Relaxed surfaces of SnCa2S4 (Pbam)

Miller indices refer to the conventional cell with roughly a = 6.8 Å, b = 11.8 Å, c = 3.8 Å. A slab's termination, or an adsorbate's site, needn't be the most stable one. Unless it was free, the lattice is the bulk crystal's, which may come from another functional.

A (010) slab (4 Ca, 8 S and 2 Sn atoms), relaxed in r2SCAN+rVV10 with the first 7 atoms held:
14
Lattice="3.9332 0 0 0 7.0563 0 0 0 24.8928" pbc="T T F"
S 1.967 5.392 10.52
Sn 0 0 11.106
S 1.967 1.664 11.692
Ca 1.967 4.183 13.201
S 0 6.169 13.423
S 0 2.641 14.479
Ca 1.967 0.655 14.702
S 0 4.246 7.568
Ca 1.967 6.072 7.816
S 0 0.852 8.717
Ca 1.967 2.891 8.981
S 1.967 5.284 16.26
Sn 0 3.601 16.712
S 1.967 2.178 17.562
